Relaxed structures: Pd(111) on LaAlO3(10−10) (rhombohedral perovskite structure)

The metal film is strained to fit the substrate, and the learned potential PET-MAD placed it. DFT then relaxed the substrate's upper half and the film's two nearest planes, with the rest of the film rigid.

The substrate's slab alone (24 Al, 24 La and 72 O atoms), relaxed in r2SCAN+rVV10:
120
Lattice="-2.028 4.9542 0 -24.2049 -9.9083 0 0 0 29.0146" pbc="T T F"
O -21.245 -8.366 5.501
O -9.143 -3.412 5.501
O -16.99 -1.504 5.5
O -4.887 3.45 5.5
La -13.257 -5.385 6.414
La -21.306 -2.979 6.414
La -1.154 -0.43 6.414
La -9.204 1.975 6.414
O -20.53 -5.211 6.62
O -14.267 -3.25 6.619
O -8.427 -0.256 6.62
O -2.165 1.704 6.619
Al -16.201 -6.616 6.667
Al -24.27 -4.164 6.667
Al -4.099 -1.662 6.667
Al -12.167 0.79 6.667
O -24.778 -5.816 6.94
O -17.72 -5.791 6.94
O -12.676 -0.862 6.94
O -5.618 -0.837 6.94
O -23.637 -8.256 7.311
O -18.623 -3.253 7.312
O -11.534 -3.302 7.311
O -6.52 1.701 7.312
Al -19.168 -4.97 7.87
Al -13.128 -2.465 7.869
Al -7.066 -0.016 7.87
Al -1.026 2.49 7.869
La -22.152 -6.216 8.011
La -16.13 -3.669 8.011
La -10.05 -1.262 8.011
La -4.028 1.285 8.011
O -15.211 -5.984 8.05
O -23.121 -3.922 8.05
O -3.108 -1.03 8.05
O -11.018 1.033 8.05
O -19.656 -6.692 8.636
O -7.554 -1.738 8.636
O -14.684 -1.581 8.636
O -2.582 3.373 8.636
O -20.601 -4.134 8.993
O -13.562 -4.066 8.992
O -8.498 0.82 8.993
O -1.46 0.888 8.992
O -24.276 -6.815 9.473
O -18.064 -4.731 9.473
O -12.173 -1.861 9.473
O -5.961 0.223 9.473
La -23.248 -9.512 9.594
Al -14.108 -5.771 9.596
La -11.146 -4.558 9.594
Al -22.185 -3.3 9.596
La -19.222 -2.089 9.595
Al -2.006 -0.817 9.596
Al -10.082 1.654 9.596
La -7.12 2.866 9.595
O -21.715 -7.362 10.194
O -16.621 -2.546 10.194
O -9.612 -2.408 10.194
O -4.518 2.408 10.194
O -15.579 -4.995 10.493
O -22.69 -4.885 10.49
O -3.479 -0.044 10.492
O -10.589 0.069 10.495
Al -23.207 -6.614 11.061
La -20.122 -5.34 11.055
Al -17.16 -4.123 11.062
La -14.068 -2.87 11.051
Al -11.102 -1.662 11.063
La -8.018 -0.386 11.053
Al -5.057 0.829 11.062
La -1.965 2.084 11.055
O -19.252 -7.641 11.173
O -7.15 -2.688 11.174
O -15.061 -0.621 11.175
O -2.96 4.336 11.173
O -23.754 -8.319 11.655
O -11.653 -3.367 11.651
O -18.751 -3.299 11.653
O -6.642 1.664 11.653
O -24.655 -5.845 12.012
O -17.647 -5.69 12.019
O -12.553 -0.893 12.023
O -5.556 -0.734 12.018
O -22.105 -6.41 12.609
La -23.214 -3.76 12.644
O -16.235 -3.481 12.605
O -9.996 -1.468 12.61
La -3.06 -1.211 12.649
O -4.128 1.455 12.611
La -15.165 -6.158 12.653
La -11.106 1.189 12.658
Al -18.148 -7.412 12.781
Al -26.214 -4.966 12.78
Al -6.045 -2.455 12.78
Al -14.113 -0.009 12.78
O -20.738 -4.172 13.34
O -13.681 -4.122 13.329
O -8.614 0.779 13.329
O -1.577 0.825 13.34
O -19.588 -6.578 13.71
O -14.568 -1.609 13.726
O -7.494 -1.638 13.724
O -2.458 3.341 13.709
O -23.05 -9.139 14.033
Al -21.113 -5.768 13.985
O -10.96 -4.166 14.037
Al -15.076 -3.264 13.98
O -18.812 -2.242 14.037
Al -9.013 -0.81 13.982
Al -2.968 1.692 13.986
O -6.714 2.732 14.035
La -24.055 -7.002 14.245
La -18.041 -4.444 14.244
La -11.961 -2.051 14.242
La -5.939 0.512 14.244
O -16.049 -4.071 15.129
O -10.268 -0.908 15.133
O -22.339 -5.944 15.16
O -3.959 0.945 15.16

The substrate's slab alone (24 Al, 24 La and 72 O atoms), relaxed in r2SCAN+rVV10:
120
Lattice="-2.028 4.9542 0 -24.2049 -9.9083 0 0 0 29.0146" pbc="T T F"
O -21.245 -8.366 5.501
O -9.143 -3.412 5.501
O -16.99 -1.504 5.5
O -4.887 3.45 5.5
La -13.257 -5.385 6.414
La -21.306 -2.979 6.414
La -1.154 -0.43 6.414
La -9.204 1.975 6.414
O -20.53 -5.211 6.62
O -14.267 -3.25 6.619
O -8.427 -0.256 6.62
O -2.165 1.704 6.619
Al -16.201 -6.616 6.667
Al -24.27 -4.164 6.667
Al -4.099 -1.662 6.667
Al -12.167 0.79 6.667
O -24.778 -5.816 6.94
O -17.72 -5.791 6.94
O -12.676 -0.862 6.94
O -5.618 -0.837 6.94
O -23.637 -8.256 7.311
O -18.623 -3.253 7.312
O -11.534 -3.302 7.311
O -6.52 1.701 7.312
Al -19.168 -4.97 7.87
Al -13.128 -2.465 7.869
Al -7.066 -0.016 7.87
Al -1.026 2.49 7.869
La -22.152 -6.216 8.011
La -16.13 -3.669 8.011
La -10.05 -1.262 8.011
La -4.028 1.285 8.011
O -15.211 -5.984 8.05
O -23.121 -3.922 8.05
O -3.108 -1.03 8.05
O -11.018 1.033 8.05
O -19.656 -6.692 8.636
O -7.554 -1.738 8.636
O -14.684 -1.581 8.636
O -2.582 3.373 8.636
O -20.601 -4.134 8.993
O -13.562 -4.066 8.992
O -8.498 0.82 8.993
O -1.46 0.888 8.992
O -24.276 -6.815 9.473
O -18.064 -4.731 9.473
O -12.173 -1.861 9.473
O -5.961 0.223 9.473
La -23.248 -9.512 9.594
Al -14.108 -5.771 9.596
La -11.146 -4.558 9.594
Al -22.185 -3.3 9.596
La -19.222 -2.089 9.595
Al -2.006 -0.817 9.596
Al -10.082 1.654 9.596
La -7.12 2.866 9.595
O -21.715 -7.362 10.194
O -16.621 -2.546 10.194
O -9.612 -2.408 10.194
O -4.518 2.408 10.194
O -15.58 -4.996 10.494
O -22.691 -4.886 10.494
O -3.478 -0.042 10.494
O -10.588 0.069 10.494
Al -23.206 -6.616 11.062
La -20.122 -5.34 11.054
Al -17.161 -4.123 11.062
La -14.068 -2.871 11.053
Al -11.103 -1.662 11.062
La -8.02 -0.386 11.054
Al -5.059 0.831 11.062
La -1.965 2.083 11.053
O -19.253 -7.641 11.174
O -7.15 -2.687 11.174
O -15.061 -0.621 11.174
O -2.959 4.333 11.174
O -23.755 -8.322 11.652
O -11.653 -3.367 11.652
O -18.749 -3.293 11.652
O -6.646 1.661 11.652
O -24.654 -5.847 12.02
O -17.654 -5.688 12.02
O -12.552 -0.893 12.02
O -5.552 -0.734 12.02
O -22.101 -6.42 12.611
O -16.236 -3.489 12.611
O -9.998 -1.465 12.611
O -4.133 1.465 12.611
La -15.165 -6.162 12.652
La -23.212 -3.763 12.652
La -3.062 -1.208 12.652
La -11.11 1.191 12.652
Al -18.148 -7.412 12.781
Al -26.215 -4.964 12.78
Al -6.045 -2.458 12.781
Al -14.113 -0.01 12.78
O -20.727 -4.175 13.333
O -13.681 -4.126 13.333
O -8.625 0.779 13.333
O -1.579 0.828 13.333
O -19.591 -6.586 13.72
O -14.564 -1.611 13.719
O -7.489 -1.632 13.72
O -2.461 3.343 13.719
O -23.058 -9.129 14.036
Al -21.114 -5.766 13.984
O -10.955 -4.175 14.036
Al -15.073 -3.263 13.984
O -18.817 -2.229 14.036
Al -9.012 -0.812 13.984
Al -2.971 1.691 13.984
O -6.715 2.725 14.036
La -24.059 -6.998 14.245
La -18.037 -4.449 14.245
La -11.957 -2.044 14.245
La -5.935 0.505 14.245
O -22.36 -5.9 15.145
O -16.055 -4.042 15.144
O -10.257 -0.946 15.145
O -3.952 0.912 15.144

The strained film alone (88 Pd atoms), relaxed in r2SCAN+rVV10:
88
Lattice="-2.028 4.9542 0 -24.2049 -9.9083 0 0 0 29.0146" pbc="T T F"
Pd -24.527 -8.728 17.182
Pd -20.034 -7.152 17.182
Pd -22.787 -6.701 17.182
Pd -25.541 -6.251 17.182
Pd -15.541 -5.576 17.182
Pd -18.294 -5.125 17.182
Pd -21.048 -4.675 17.182
Pd -23.801 -4.224 17.182
Pd -11.048 -3.999 17.182
Pd -13.801 -3.549 17.182
Pd -16.555 -3.098 17.182
Pd -19.308 -2.648 17.182
Pd -6.555 -2.423 17.182
Pd -9.308 -1.973 17.182
Pd -12.062 -1.522 17.182
Pd -14.815 -1.072 17.182
Pd -4.815 -0.396 17.182
Pd -7.569 0.054 17.182
Pd -10.322 0.505 17.182
Pd -3.076 1.631 17.182
Pd -5.829 2.081 17.182
Pd -4.09 4.108 17.182
Pd -23.048 -8.312 19.482
Pd -18.555 -6.735 19.482
Pd -21.309 -6.285 19.482
Pd -24.062 -5.835 19.482
Pd -14.062 -5.159 19.482
Pd -16.816 -4.709 19.482
Pd -19.569 -4.258 19.482
Pd -22.323 -3.808 19.482
Pd -9.569 -3.583 19.482
Pd -12.323 -3.132 19.482
Pd -15.076 -2.682 19.482
Pd -17.83 -2.231 19.482
Pd -5.076 -2.006 19.482
Pd -7.83 -1.556 19.482
Pd -10.583 -1.106 19.482
Pd -13.337 -0.655 19.482
Pd -3.336 0.02 19.482
Pd -6.09 0.471 19.482
Pd -8.844 0.921 19.482
Pd -1.597 2.047 19.482
Pd -4.35 2.497 19.482
Pd -2.611 4.524 19.482
Pd -21.565 -7.883 21.757
Pd -24.318 -7.432 21.757
Pd -17.072 -6.306 21.757
Pd -19.825 -5.856 21.757
Pd -22.579 -5.406 21.757
Pd -25.332 -4.955 21.757
Pd -12.578 -4.73 21.757
Pd -15.332 -4.28 21.757
Pd -18.086 -3.829 21.757
Pd -20.839 -3.379 21.757
Pd -8.085 -3.154 21.757
Pd -10.839 -2.703 21.757
Pd -13.592 -2.253 21.757
Pd -16.346 -1.802 21.757
Pd -6.346 -1.127 21.757
Pd -9.099 -0.677 21.757
Pd -11.853 -0.226 21.757
Pd -1.853 0.449 21.757
Pd -4.606 0.9 21.757
Pd -7.36 1.35 21.757
Pd -2.867 2.926 21.757
Pd -5.62 3.377 21.757
Pd -24.56 -8.934 24.003
Pd -20.067 -7.357 24.003
Pd -22.82 -6.907 24.003
Pd -25.574 -6.456 24.003
Pd -15.574 -5.781 24.003
Pd -18.327 -5.331 24.003
Pd -21.081 -4.88 24.003
Pd -23.834 -4.43 24.003
Pd -11.081 -4.205 24.003
Pd -13.834 -3.754 24.003
Pd -16.588 -3.304 24.003
Pd -19.341 -2.853 24.003
Pd -6.588 -2.628 24.003
Pd -9.341 -2.178 24.003
Pd -12.095 -1.727 24.003
Pd -14.848 -1.277 24.003
Pd -4.848 -0.602 24.003
Pd -7.602 -0.151 24.003
Pd -10.355 0.299 24.003
Pd -3.109 1.425 24.003
Pd -5.862 1.876 24.003
Pd -4.123 3.902 24.003
